Relaxed structures: P21/c Pd7Se2(100) on P21/c MoO2(10-1)

1 cell of Pd7Se2(100) on 2 of MoO2(10-1), with [010] along [101]; the film is strained by +3.8% and +2.9% in the plane and −4.7% along its normal. The learned potential PET-MAD placed the film on the substrate, for up to three pairs of terminations. DFT then relaxed up to 6 Å on each side of the interface, with the rest of the substrate held and the rest of the film rigid, and the same atoms of each slab alone.

The interface (20 Mo, 40 O, 42 Pd and 12 Se atoms), relaxed in r2SCAN+rVV10:
114
Lattice="0 5.5687 0 -9.7303 0 0 0 0 40.96" pbc="T T F"
O -7.228 3.88 6.562
O -2.363 3.88 6.562
O -6.726 1.195 6.86
O -1.861 1.195 6.86
Mo -7.285 5.237 7.88
Mo -2.42 5.237 7.88
Mo -7.229 2.646 8.027
Mo -2.364 2.646 8.027
O -8.385 1.166 8.753
O -3.52 1.166 8.753
O -8.429 3.983 8.916
O -3.564 3.983 8.916
O -5.944 5.324 9.178
O -1.079 5.324 9.178
O -5.864 2.633 9.303
O -0.999 2.633 9.303
Mo -9.72 1.041 10.287
Mo -4.855 1.041 10.287
Mo -4.906 4.136 10.409
Mo -0.041 4.136 10.409
O -8.761 2.561 11.267
O -3.896 2.561 11.267
O -8.648 5.424 11.427
O -3.783 5.424 11.427
O -6.242 1.197 11.606
O -1.377 1.197 11.606
O -6.33 4.048 11.764
O -1.464 4.048 11.764
Mo -7.336 2.472 12.667
Mo -2.471 2.472 12.667
Mo -7.26 0.005 12.83
Mo -2.395 0.005 12.83
O -8.27 3.995 13.697
O -3.409 3.998 13.704
O -8.388 1.289 13.841
O -3.518 1.286 13.855
O -1.082 2.629 14.048
O -5.947 2.616 14.057
O -5.843 5.488 14.209
O -0.97 5.501 14.193
Mo -9.687 3.906 15.081
Mo -4.833 3.903 15.094
Mo -0.026 1.448 15.238
Mo -4.899 1.438 15.252
O -8.704 5.44 16.074
O -3.853 5.43 16.108
O -8.594 2.714 16.231
O -3.734 2.728 16.246
O -6.213 4.037 16.489
O -1.346 4.138 16.457
O -6.26 1.312 16.695
O -1.382 1.394 16.699
Mo -7.409 5.279 17.495
Mo -2.509 5.452 17.484
Mo -7.259 2.793 17.7
Mo -2.398 2.971 17.664
O -8.25 1.208 18.452
O -3.333 1.399 18.466
O -8.586 4.088 18.517
O -3.646 4.207 18.603
Pd -5.628 3.865 19.346
Pd -0.788 4.31 19.369
Pd -6.656 1.043 19.781
Pd -1.763 1.559 19.817
Pd -7.851 3.421 20.649
Pd -2.984 4.761 20.659
Se -4.662 1.025 21.067
Se -9.51 1.628 21.111
Pd -0.733 3.665 22.016
Pd -5.598 4.545 21.986
Pd -3.486 2.692 22.397
Pd -8.346 5.49 22.378
Pd -1.564 0.729 22.624
Pd -6.419 1.889 22.608
Se -7.177 3.935 23.815
Se -2.308 4.257 23.825
Pd -4.239 0.364 23.869
Pd -9.087 2.227 23.868
Pd -4.929 3.25 24.801
Pd -0.015 4.895 24.817
Pd -6.881 0.503 25.128
Pd -1.966 2.138 25.143
Se -4.57 1.196 26.141
Pd -7.579 3.155 26.118
Pd -2.689 5.068 26.113
Se -9.417 1.431 26.166
Pd -0.48 3.589 27.235
Pd -5.353 4.63 27.211
Pd -3.266 2.698 27.617
Pd -8.13 5.484 27.622
Pd -1.181 0.764 28.026
Pd -6.049 1.808 27.998
Pd -3.84 0.323 29.123
Pd -8.683 2.245 29.121
Se -6.845 3.963 29.073
Se -1.96 4.192 29.096
Pd -4.573 3.247 30.082
Pd -9.417 4.914 30.096
Pd -6.577 0.496 30.392
Pd -1.711 2.085 30.4
Se -4.233 1.184 31.446
Pd -7.317 3.161 31.377
Pd -2.451 5.008 31.383
Se -9.095 1.416 31.462
Pd -0.347 3.582 32.474
Pd -5.207 4.588 32.462
Pd -3.029 2.765 32.954
Pd -7.89 5.399 32.958
Pd -5.708 1.807 33.239
Pd -0.849 0.798 33.251
Pd -3.402 0.246 33.991
Pd -8.26 2.36 33.986
Se -6.501 3.927 34.403
Se -1.652 4.241 34.404

The strained slab of P21/c Pd7Se2(100) alone (42 Pd and 12 Se atoms), relaxed in r2SCAN+rVV10:
54
Lattice="0 5.5687 0 -9.7303 0 0 0 0 28" pbc="T T F"
Se -4.788 0.353 6.658
Se -9.664 2.274 6.655
Pd -7.233 0.821 7.118
Pd -2.371 1.796 7.13
Pd -0.145 5.552 7.248
Pd -5.001 2.64 7.258
Pd -7.832 3.426 7.743
Pd -2.972 4.76 7.764
Pd -0.771 3.393 8.733
Pd -5.64 4.796 8.729
Pd -3.475 2.658 9.482
Pd -8.354 5.525 9.46
Pd -1.37 0.774 9.599
Pd -6.243 1.842 9.584
Se -7.005 3.925 10.642
Pd -4.114 0.245 10.706
Pd -8.97 2.352 10.701
Se -2.119 4.269 10.66
Pd -4.881 3.25 11.676
Pd -9.697 4.895 11.692
Pd -6.832 0.504 12.003
Pd -1.917 2.139 12.018
Se -4.521 1.197 13.016
Se -9.368 1.432 13.041
Pd -7.53 3.155 12.993
Pd -2.64 5.068 12.988
Pd -0.431 3.59 14.11
Pd -5.304 4.63 14.086
Pd -3.217 2.698 14.492
Pd -8.081 5.484 14.497
Pd -1.132 0.764 14.901
Pd -6 1.808 14.874
Se -6.796 3.963 15.948
Pd -3.791 0.323 15.998
Pd -8.634 2.245 15.996
Se -1.911 4.193 15.971
Pd -4.524 3.247 16.957
Pd -9.368 4.914 16.971
Pd -6.528 0.496 17.267
Pd -1.662 2.085 17.275
Se -4.184 1.184 18.321
Se -9.046 1.417 18.337
Pd -7.269 3.162 18.252
Pd -2.402 5.008 18.258
Pd -0.298 3.583 19.349
Pd -5.158 4.588 19.337
Pd -2.98 2.765 19.829
Pd -7.842 5.4 19.833
Pd -0.8 0.798 20.126
Pd -5.66 1.807 20.114
Pd -3.354 0.247 20.866
Pd -8.211 2.36 20.861
Se -6.452 3.927 21.278
Se -1.603 4.241 21.279

The interface (20 Mo, 40 O, 42 Pd and 12 Se atoms), relaxed in r2SCAN+rVV10:
114
Lattice="0 5.5687 0 -9.7303 0 0 0 0 40.96" pbc="T T F"
O -7.228 3.88 6.527
O -2.363 3.88 6.527
O -6.726 1.195 6.826
O -1.861 1.195 6.826
Mo -7.285 5.237 7.846
Mo -2.42 5.237 7.846
Mo -7.229 2.646 7.992
Mo -2.364 2.646 7.992
O -8.385 1.166 8.719
O -3.52 1.166 8.719
O -8.429 3.983 8.882
O -3.564 3.983 8.882
O -5.944 5.324 9.143
O -1.079 5.324 9.143
O -5.864 2.633 9.268
O -0.999 2.633 9.268
Mo -9.72 1.041 10.253
Mo -4.855 1.041 10.253
Mo -4.906 4.136 10.374
Mo -0.041 4.136 10.374
O -8.761 2.561 11.233
O -3.896 2.561 11.233
O -8.648 5.424 11.392
O -3.783 5.424 11.392
O -6.242 1.197 11.571
O -1.377 1.197 11.571
O -6.33 4.048 11.729
O -1.464 4.048 11.729
Mo -7.336 2.472 12.632
Mo -2.471 2.472 12.632
Mo -7.26 0.005 12.796
Mo -2.395 0.005 12.796
O -8.281 3.993 13.643
O -3.417 3.993 13.65
O -8.405 1.29 13.792
O -3.54 1.292 13.8
O -5.971 2.619 14.047
O -1.102 2.627 14.036
O -5.855 5.499 14.189
O -0.987 5.501 14.185
Mo -9.691 3.901 15.055
Mo -4.83 3.895 15.067
Mo -4.898 1.458 15.22
Mo -0.025 1.46 15.203
O -8.657 5.433 15.999
O -3.798 5.43 16.003
O -8.56 2.717 16.179
O -3.702 2.715 16.201
O -6.142 4.112 16.49
O -1.27 4.107 16.493
O -6.191 1.37 16.749
O -1.319 1.385 16.713
Mo -7.442 5.371 17.407
Mo -2.558 5.412 17.381
Mo -7.262 2.933 17.644
Mo -2.361 2.923 17.658
O -3.159 1.242 18.478
O -8.096 1.262 18.484
O -8.489 4.211 18.494
O -3.631 4.231 18.466
Se -1.125 2.958 19.925
Se -6.074 3.115 19.954
Pd -9.268 1.195 20.222
Pd -4.353 4.723 20.36
Pd -2.059 0.653 21.026
Pd -6.928 5.307 21.041
Pd -4.753 1.659 21.442
Pd -9.601 4.367 21.494
Pd -7.491 2.516 21.84
Pd -2.539 3.384 21.855
Se -3.532 0.068 22.845
Se -8.334 0.313 22.918
Pd -0.453 1.913 22.881
Pd -5.358 4.004 22.924
Pd -6.076 1.047 23.919
Pd -1.263 4.919 23.916
Pd -3.18 2.128 24.235
Pd -8.034 3.811 24.256
Pd -8.718 1.166 25.196
Se -0.868 2.863 25.224
Se -5.715 3.098 25.249
Pd -3.877 4.822 25.201
Pd -1.651 0.728 26.294
Pd -6.509 5.256 26.318
Pd -4.429 1.582 26.705
Pd -9.295 4.365 26.7
Pd -7.21 2.431 27.109
Pd -2.348 3.475 27.082
Se -3.143 0.061 28.156
Se -7.989 0.291 28.179
Pd -0.139 1.99 28.206
Pd -4.982 3.912 28.204
Pd -5.676 0.993 29.193
Pd -0.86 4.917 29.176
Pd -2.812 2.17 29.504
Pd -7.627 3.805 29.519
Pd -8.391 1.218 30.475
Pd -3.531 4.742 30.476
Se -0.628 2.818 30.555
Se -5.466 3.112 30.559
Pd -1.377 0.751 31.595
Pd -6.218 5.165 31.629
Pd -8.996 4.429 31.742
Pd -4.119 1.517 31.766
Pd -6.831 2.184 32.436
Pd -1.989 3.742 32.444
Pd -9.51 2.35 33.397
Pd -4.656 3.542 33.483
Pd -2.528 1.603 33.969
Pd -7.41 4.301 33.97
Pd -5.191 0.621 34.138
Pd -0.333 5.296 34.124
Se -7.772 1.028 34.459
Se -2.906 4.886 34.481

The strained slab of P21/c Pd7Se2(100) alone (42 Pd and 12 Se atoms), relaxed in r2SCAN+rVV10:
54
Lattice="0 5.5687 0 -9.7303 0 0 0 0 28" pbc="T T F"
Se -1.37 2.757 6.738
Se -6.229 3.2 6.759
Pd -9.3 1.242 7.122
Pd -4.437 4.726 7.128
Pd -2.125 0.628 7.876
Pd -6.994 5.334 7.885
Pd -0.011 4.281 8.144
Pd -4.875 1.674 8.167
Pd -7.571 2.559 8.661
Pd -2.701 3.399 8.654
Se -3.655 0.107 9.67
Se -8.535 0.262 9.677
Pd -0.535 2.009 9.724
Pd -5.408 3.953 9.735
Pd -6.22 1.042 10.686
Pd -1.336 4.919 10.677
Pd -3.286 2.127 11.057
Pd -8.118 3.832 11.07
Pd -8.839 1.159 11.998
Se -0.99 2.857 12.026
Pd -3.999 4.815 12.002
Se -5.837 3.091 12.051
Pd -1.773 0.722 13.095
Pd -6.631 5.25 13.119
Pd -4.55 1.576 13.507
Pd -9.417 4.358 13.502
Pd -7.332 2.424 13.911
Pd -2.47 3.468 13.883
Se -3.265 0.055 14.958
Se -8.11 0.284 14.98
Pd -0.26 1.983 15.008
Pd -5.103 3.905 15.005
Pd -5.798 0.986 15.995
Pd -0.982 4.91 15.978
Pd -2.934 2.163 16.305
Pd -7.749 3.798 16.32
Pd -8.513 1.211 17.276
Pd -3.653 4.735 17.277
Se -0.75 2.812 17.357
Se -5.588 3.105 17.36
Pd -1.499 0.745 18.396
Pd -6.339 5.159 18.431
Pd -9.118 4.423 18.544
Pd -4.241 1.51 18.567
Pd -6.953 2.178 19.238
Pd -2.111 3.736 19.246
Pd -9.631 2.344 20.198
Pd -4.778 3.535 20.285
Pd -2.65 1.597 20.771
Pd -7.531 4.294 20.772
Pd -5.313 0.615 20.939
Pd -0.455 5.29 20.926
Se -7.894 1.021 21.26
Se -3.028 4.879 21.282

The interface (20 Mo, 40 O, 42 Pd and 12 Se atoms), relaxed in r2SCAN+rVV10:
114
Lattice="0 5.5687 0 -9.7303 0 0 0 0 40.96" pbc="T T F"
O -7.228 3.88 6.631
O -2.363 3.88 6.631
O -6.726 1.195 6.93
O -1.861 1.195 6.93
Mo -7.285 5.237 7.95
Mo -2.42 5.237 7.95
Mo -7.229 2.646 8.097
Mo -2.364 2.646 8.097
O -8.385 1.166 8.823
O -3.52 1.166 8.823
O -8.429 3.983 8.986
O -3.564 3.983 8.986
O -5.944 5.324 9.248
O -1.079 5.324 9.248
O -5.864 2.633 9.373
O -0.999 2.633 9.373
Mo -9.72 1.041 10.357
Mo -4.855 1.041 10.357
Mo -4.906 4.136 10.478
Mo -0.041 4.136 10.478
O -8.761 2.561 11.337
O -3.896 2.561 11.337
O -8.648 5.424 11.496
O -3.783 5.424 11.496
O -6.242 1.197 11.675
O -1.377 1.197 11.675
O -6.33 4.048 11.834
O -1.464 4.048 11.834
Mo -7.336 2.472 12.737
Mo -2.471 2.472 12.737
Mo -7.26 0.005 12.9
Mo -2.395 0.005 12.9
O -8.287 3.992 13.732
O -3.433 3.999 13.751
O -8.409 1.29 13.882
O -3.542 1.29 13.903
O -5.977 2.637 14.145
O -1.105 2.618 14.142
O -5.869 5.501 14.3
O -0.975 5.495 14.27
Mo -9.673 3.893 15.163
Mo -4.843 3.925 15.165
Mo -4.903 1.46 15.316
Mo -0.02 1.452 15.314
O -8.64 5.417 16.061
O -3.81 5.45 16.116
O -8.524 2.687 16.253
O -3.701 2.75 16.252
O -1.288 4.143 16.556
O -6.135 4.063 16.663
O -6.25 1.343 16.782
O -1.348 1.401 16.785
Mo -7.458 5.363 17.541
Mo -2.514 5.409 17.549
Mo -2.418 2.968 17.702
Mo -7.215 2.863 17.857
O -3.404 1.381 18.397
O -8.688 4.1 18.381
O -8.241 1.174 18.492
O -3.552 4.274 18.699
Pd -0.486 3.191 19.432
Pd -5.11 1.816 19.469
Pd -5.633 4.668 19.651
Pd -0.749 0.3 19.841
Se -7.042 2.842 20.465
Se -2.092 2.115 20.824
Pd -3.373 0.025 21.227
Pd -8.109 4.926 21.251
Pd -6.074 1.034 21.898
Pd -8.895 2.006 21.926
Pd -4.074 2.988 22.017
Pd -1.143 4.051 22.001
Pd -1.803 1.478 23.217
Pd -6.753 3.49 23.221
Se -4.764 5.067 23.183
Se -9.466 5.544 23.228
Pd -7.316 0.517 24.285
Pd -2.615 4.434 24.263
Pd -4.53 1.665 24.534
Pd -9.445 3.3 24.518
Pd -0.412 0.649 25.508
Se -7.134 2.607 25.532
Pd -5.252 4.304 25.504
Se -2.25 2.372 25.557
Pd -3.044 0.214 26.626
Pd -7.917 4.742 26.602
Pd -5.83 1.106 27.008
Pd -0.963 3.888 27.013
Pd -8.613 1.996 27.389
Pd -3.745 3.04 27.417
Pd -1.517 1.558 28.512
Pd -6.404 3.481 28.514
Se -4.524 5.18 28.486
Se -9.408 5.409 28.464
Pd -7.125 0.554 29.484
Pd -2.211 4.477 29.501
Pd -4.226 1.715 29.76
Pd -9.087 3.314 29.753
Pd -0.11 0.702 30.758
Pd -4.977 4.316 30.76
Se -2.006 2.338 30.856
Se -6.876 2.676 30.85
Pd -2.875 0.246 31.905
Pd -7.739 4.768 31.902
Pd -5.538 1.083 32.146
Pd -0.67 3.931 32.15
Pd -8.322 1.975 32.659
Pd -3.458 3.036 32.662
Pd -1.179 1.671 33.55
Pd -6.043 3.343 33.545
Se -4.447 5.145 33.902
Se -9.309 5.442 33.902
Pd -2.023 4.746 34.348
Pd -6.888 0.266 34.35

The strained slab of P21/c Pd7Se2(100) alone (42 Pd and 12 Se atoms), relaxed in r2SCAN+rVV10:
54
Lattice="0 5.5687 0 -9.7303 0 0 0 0 28" pbc="T T F"
Pd -4.854 1.883 6.659
Pd -9.728 3.144 6.664
Se -2.467 2.305 7.149
Se -7.335 2.711 7.138
Pd -0.821 0.572 7.432
Pd -5.687 4.441 7.435
Pd -3.4 0.177 8.329
Pd -8.263 4.841 8.329
Pd -6.209 1.157 8.841
Pd -1.345 3.866 8.854
Pd -8.877 2.019 9.101
Pd -4.011 3 9.106
Pd -1.882 1.499 10.226
Pd -6.744 3.515 10.221
Se -4.889 5.155 10.172
Se -0.018 5.441 10.169
Pd -7.535 0.552 11.218
Pd -2.681 4.459 11.225
Pd -4.583 1.686 11.526
Pd -9.498 3.321 11.51
Pd -0.465 0.669 12.5
Se -2.303 2.393 12.549
Se -7.186 2.628 12.524
Pd -5.305 4.325 12.495
Pd -3.097 0.235 13.617
Pd -7.969 4.763 13.593
Pd -5.883 1.126 14
Pd -1.016 3.909 14.005
Pd -8.666 2.017 14.381
Pd -3.797 3.06 14.409
Pd -1.569 1.579 15.503
Pd -6.456 3.501 15.506
Se -4.576 5.2 15.478
Se -9.461 5.43 15.456
Pd -7.178 0.574 16.476
Pd -2.264 4.498 16.493
Pd -9.14 3.335 16.745
Pd -4.278 1.735 16.752
Pd -0.163 0.723 17.75
Se -2.059 2.359 17.848
Se -6.928 2.696 17.842
Pd -5.029 4.336 17.752
Pd -2.928 0.266 18.896
Pd -7.791 4.789 18.894
Pd -5.591 1.103 19.138
Pd -0.723 3.951 19.141
Pd -8.375 1.996 19.651
Pd -3.511 3.057 19.654
Pd -1.231 1.692 20.541
Pd -6.095 3.364 20.537
Se -4.5 5.165 20.894
Se -9.362 5.463 20.894
Pd -6.94 0.287 21.342
Pd -2.076 4.766 21.34
